Relaxed structures from a DFT study of the aqueous half-reaction [VO(OH)(H2O)4]²⁺ + H⁺ + e⁻ ⇌ [VO(H2O)5]²⁺

They can include metastable forms and fragments. Learned potentials proposed many of the starting structures.

A dissolved species (9 H, 6 O and 1 V atoms, charge +2, singlet), relaxed in B3LYP-D4 in a continuum of water:
16
pbc="F F F"
V 0.281 0.057 -0.715
O 0.097 -1.937 -0.62
O 0.025 0.127 -2.247
O 0.233 -0.191 1.523
O 2.019 0.113 -0.624
O -1.716 0.175 -0.247
O 0.187 2.031 -0.282
H -0.087 -2.37 0.234
H -0.46 -2.369 -1.293
H 0.837 -0.841 1.921
H 0.352 0.626 2.035
H 2.451 0.117 0.255
H -1.985 -0.139 0.635
H -2.362 -0.158 -0.895
H 0.82 2.37 0.377
H -0.692 2.389 -0.058

A dissolved species (9 H, 6 O and 1 V atoms, charge +2, singlet), relaxed in B3LYP-D4 in a continuum of water:
16
pbc="F F F"
V -0.674 -0.025 0.435
O 0.342 -1.362 1.558
O -2.078 -0.677 0.582
O -0.208 -1.243 -1.139
O -1.196 1.358 -0.941
O -0.655 1.16 1.708
O 1.398 0.677 -0.048
H 0.543 -2.226 1.152
H 1.153 -1.054 2.004
H -0.914 -1.698 -1.63
H 0.517 -1.04 -1.755
H -1.386 1.051 -1.847
H -0.654 2.165 -1.014
H 0.149 1.712 1.803
H 1.536 1.161 -0.879
H 2.128 0.038 0.012

A dissolved species (9 H, 6 O and 1 V atoms, charge +2, singlet), relaxed in B3LYP-D4 in a continuum of water:
16
pbc="F F F"
V -0.421 -0.425 -0.537
O -0.403 1.331 -1.538
O -1.835 -0.887 -0.992
O 1.436 0.431 0.377
O -1.196 0.602 1.03
O 0.628 -1.167 -1.71
O -0.076 -1.912 0.79
H -0.943 2.061 -1.182
H 0.464 1.703 -1.783
H 1.534 1.397 0.4
H 1.697 0.114 1.259
H -0.691 1.121 1.679
H -2.146 0.659 1.228
H 1.59 -1.005 -1.618
H -0.486 -1.829 1.671
H 0.847 -2.195 0.925

A dissolved species (9 H, 6 O and 1 V atoms, charge +2, singlet), relaxed in B3LYP-D4 in a continuum of water:
16
pbc="F F F"
V 0.117 0.499 0.516
O 0.162 -0.548 -1.417
O -0.037 1.101 1.942
O 1.505 -0.858 1.03
O -1.127 -1.154 0.879
O 1.197 1.66 -0.199
O -1.602 1.238 -0.198
H -0.267 -1.401 -1.59
H 0.673 -0.315 -2.208
H 2.075 -0.666 1.797
H 2.064 -1.225 0.321
H -1.93 -1.235 0.334
H -0.697 -2.028 0.876
H 1.527 1.577 -1.116
H -1.703 1.301 -1.166
H -1.958 2.054 0.2

A dissolved species (7 H, 5 O and 1 V atoms, charge +2, singlet), relaxed in B3LYP-D4 in a continuum of water:
13
pbc="F F F"
V -0.535 0.253 -0.052
O 1.128 0.661 0.97
O 0.569 0.752 -1.628
O -1.557 -0.706 -1.064
O -0.822 -1.008 1.454
O -1.378 1.508 0.263
H 1.911 0.08 0.925
H 1.432 1.584 1.066
H 0.425 0.334 -2.496
H 1.501 1.028 -1.554
H -1.251 -1.567 -1.425
H -0.241 -1.018 2.237
H -1.181 -1.902 1.304

A dissolved species (9 H, 6 O and 1 V atoms, charge +2, singlet), relaxed in B3LYP-D4 in a continuum of water:
16
pbc="F F F"
V -0.407 -0.467 -0.497
O -0.427 1.308 -1.475
O -1.816 -0.974 -0.916
O 1.452 0.364 0.434
O -1.188 0.589 1.07
O 0.627 -1.125 -1.732
O -0.048 -1.954 0.807
H -0.794 2.087 -1.019
H 0.4 1.587 -1.91
H 1.657 1.299 0.265
H 1.606 0.226 1.384
H -0.699 1.311 1.502
H -2.136 0.809 1.083
H 1.58 -0.904 -1.697
H -0.663 -2.068 1.556
H 0.857 -2.088 1.144

A dissolved species with 12 outer waters (33 H, 18 O and 1 V atoms, charge +2, singlet), relaxed in B3LYP-D4 in a continuum of water:
52
pbc="F F F"
V -0.407 -1.959 0.421
O -0.583 -0.838 -1.188
O -1.709 -2.807 0.208
O 1.318 -0.408 0.852
O -1.408 -0.521 1.419
O 0.832 -2.948 -0.311
O 0.132 -2.576 2.219
H -1.348 -0.18 -1.314
H 0.232 -0.482 -1.65
H 1.228 0.441 0.373
H 1.399 -0.151 1.801
H -1.031 0.388 1.58
H -2.373 -0.395 1.147
H 1.801 -2.693 -0.261
H -0.147 -2.08 3.058
H 1.085 -2.892 2.34
O -0.099 1.637 -4.268
H 0.373 1.987 -5.04
H 0.558 1.103 -3.764
O -2.498 0.839 -1.654
H -2.678 0.655 -2.612
H -2.044 1.714 -1.66
O -0.492 1.957 1.868
H 0.046 2.192 1.076
H -1.149 2.661 1.978
O -0.357 -1.316 4.436
H -1.258 -0.967 4.521
H 0.21 -0.533 4.23
O 1.45 0.284 -2.427
H 1.619 0.985 -1.758
H 2.282 -0.202 -2.535
O 1.101 2.169 -0.391
H 1.801 2.828 -0.266
H 0.425 2.589 -0.987
O -0.856 3.032 -2.032
H -1.103 3.964 -2.128
H -0.597 2.716 -2.932
O -2.611 0.48 -4.352
H -2.571 -0.444 -4.642
H -1.692 0.823 -4.453
O -3.82 -0.124 0.517
H -4.326 0.549 0.998
H -3.51 0.317 -0.312
O 1.262 0.613 3.433
H 0.669 1.306 3.063
H 1.99 1.077 3.874
O 2.589 -3.426 2.482
H 3.017 -3.074 3.278
H 3.062 -3.013 1.727
O 3.302 -2.103 0.157
H 2.874 -1.24 0.363
H 4.01 -1.934 -0.483

A dissolved species with 12 outer waters (33 H, 18 O and 1 V atoms, charge +2, singlet), relaxed in B3LYP-D4 in a continuum of water:
52
pbc="F F F"
V -0.68 -0.367 -0.944
O -0.631 1.575 -1.356
O -2.235 -0.525 -1.148
O 1.465 -0.006 -0.361
O -0.944 0.232 1.006
O -0.045 -0.904 -2.465
O -0.272 -2.123 -0.115
H -1.514 2.05 -1.184
H 0.098 2.114 -0.912
H 1.716 0.941 -0.347
H 1.709 -0.356 0.531
H -0.262 0.777 1.483
H -1.827 0.652 1.2
H 0.948 -1.028 -2.647
H -0.285 -2.224 0.887
H 0.558 -2.593 -0.46
O -4.141 -1.274 0.96
H -3.635 -1.297 0.127
H -5 -1.678 0.763
O -0.215 -2.45 2.49
H -0.095 -3.378 2.744
H -1.11 -2.181 2.841
O 1.995 -0.83 2.199
H 2.819 -1.254 2.481
H 1.265 -1.452 2.428
O 2.447 -1.451 -2.97
H 3.102 -0.765 -2.766
H 2.605 -1.724 -3.913
O -3.364 1.29 1.427
H -3.572 1.66 2.298
H -3.876 0.451 1.347
O 1.841 -3.326 -1.043
H 2.539 -3.386 -0.372
H 2.19 -2.709 -1.729
O 1.352 2.723 -0.123
H 1.741 3.614 -0.304
H 1.24 2.622 0.846
O 0.894 1.649 2.374
H 0.617 1.955 3.25
H 1.454 0.85 2.521
O 2.75 -2.273 -5.523
H 2.713 -1.556 -6.176
H 3.591 -2.723 -5.702
O -2.919 2.688 -0.885
H -3.181 2.286 -0.022
H -2.859 3.642 -0.722
O -2.684 -1.764 3.29
H -3.216 -1.62 2.474
H -2.708 -0.912 3.754
O 2.415 5.157 -0.741
H 1.899 5.906 -0.403
H 3.309 5.299 -0.389

A dissolved species (10 H, 6 O and 1 V atoms, charge +2, doublet), relaxed in B3LYP-D4 in a continuum of water:
17
pbc="F F F"
V -0.17 0.569 -0.366
O 1.727 1.088 0.241
O 0.159 -1.194 0.974
O -2.002 -0.335 -0.604
O -0.875 1.353 1.391
O -0.414 1.809 -1.301
O 0.62 -0.726 -1.737
H 2.281 1.567 -0.399
H 2.281 0.383 0.62
H 0.806 -1.874 0.725
H 0.252 -1.065 1.932
H -2.422 -0.275 -1.48
H -2.069 -1.265 -0.324
H -0.239 1.513 2.11
H -1.663 0.947 1.793
H 1.57 -0.927 -1.683
H 0.159 -1.569 -1.892

A dissolved species (10 H, 6 O and 1 V atoms, charge +2, doublet), relaxed in B3LYP-D4 in a continuum of water:
17
pbc="F F F"
V 0.162 -0.206 -0.641
O 2.117 0.033 -0.05
O 0.431 -0.534 -2.155
O -1.888 -0.407 -0.695
O 0.253 -2.111 0.112
O -0.031 1.826 -0.779
O -0.203 0.244 1.517
H -0.612 1.085 1.777
H -0.571 -2.508 0.445
H -0.567 -0.434 2.109
H -0.914 2.216 -0.655
H -2.331 -0.24 -1.545
H 2.739 0.419 -0.691
H -2.4 0.066 -0.016
H 2.267 0.485 0.798
H 0.598 2.385 -0.29
H 0.95 -2.319 0.759

A dissolved species (10 H, 6 O and 1 V atoms, charge +2, doublet), relaxed in B3LYP-D4 in a continuum of water:
17
pbc="F F F"
V -0.039 -0.576 0.211
O 1.765 -0.987 -0.674
O -0.292 -1.959 0.914
O 0.992 0.31 1.757
O 0.31 1.381 -0.803
O -0.927 -1.014 -1.592
O -1.728 0.435 0.774
H 1.828 -0.928 -1.644
H 2.565 -0.569 -0.311
H 0.786 0.012 2.66
H 1.009 1.283 1.78
H -0.182 2.166 -0.513
H 1.211 1.678 -1.006
H -1.647 -1.668 -1.591
H -1.229 -0.264 -2.134
H -2.579 0.096 0.445
H -1.844 0.604 1.726

A dissolved species (10 H, 6 O and 1 V atoms, charge +2, doublet), relaxed in B3LYP-D4 in a continuum of water:
17
pbc="F F F"
V 0.004 -0.677 0.118
O 0.128 -0.214 2.11
O 0.088 -2.243 0.229
O -0.118 1.551 -0.024
O 2.029 -0.331 -0.027
O -2.036 -0.486 0.304
O -0.183 -0.504 -1.912
H 0.925 0.238 2.439
H -0.638 0.219 2.524
H 0.101 1.997 -0.858
H 0.259 2.097 0.685
H 2.314 0.491 -0.463
H 2.573 -1.048 -0.398
H -2.431 0.351 0.002
H -2.593 -1.203 -0.045
H 0.567 -0.148 -2.418
H -0.988 -0.086 -2.265

A dissolved species with 12 outer waters (34 H, 18 O and 1 V atoms, charge +2, doublet), relaxed in B3LYP-D4 in a continuum of water:
53
pbc="F F F"
V -0.527 -1.355 0.992
O 1.203 -2.394 0.952
O -1.457 -2.342 1.811
O -1.822 0.2 0.751
O 0.291 -0.233 2.473
O 0.685 -0.02 -0.471
O -1.031 -2.151 -0.847
H 1.964 -1.971 1.42
H -0.585 -1.706 -1.586
H 1.271 -0.343 2.594
H 0.159 0.738 -0.768
H -1.459 1.071 1.056
H -2.321 0.355 -0.102
H 1.528 0.376 -0.103
H 0.097 0.747 2.39
H 1.562 -2.807 0.096
H -2.027 -2.152 -1.067
O 2.154 -3.483 -1.212
H 2.166 -2.73 -1.846
H 1.392 -4.046 -1.481
O 2.131 -1.087 -2.608
H 1.696 -1.004 -3.47
H 1.508 -0.692 -1.955
O -3.559 -2.064 -1.367
H -3.8 -2.459 -2.218
H -3.626 -1.086 -1.495
O -0.241 -4.821 -1.552
H -0.657 -3.972 -1.299
H -0.572 -5.005 -2.445
O -1.756 3.665 3.837
H -2.029 4.554 3.56
H -1.222 3.812 4.634
O 2.892 -0.77 2.293
H 3.611 -0.846 2.938
H 3.129 -0.054 1.65
O 4.285 0.554 -1.96
H 3.566 -0.012 -2.327
H 4.398 1.272 -2.601
O 1.742 3.522 0.844
H 2.16 4.131 1.474
H 1.576 4.059 0.053
O 2.969 1.077 0.37
H 3.516 1.03 -0.453
H 2.69 2.01 0.503
O -5.334 2.258 -0.731
H -5.994 2.401 -1.429
H -5.05 3.15 -0.477
O -3.283 0.634 -1.424
H -4.029 1.259 -1.221
H -2.832 0.994 -2.203
O -0.477 2.215 1.911
H 0.257 2.74 1.517
H -0.906 2.779 2.6
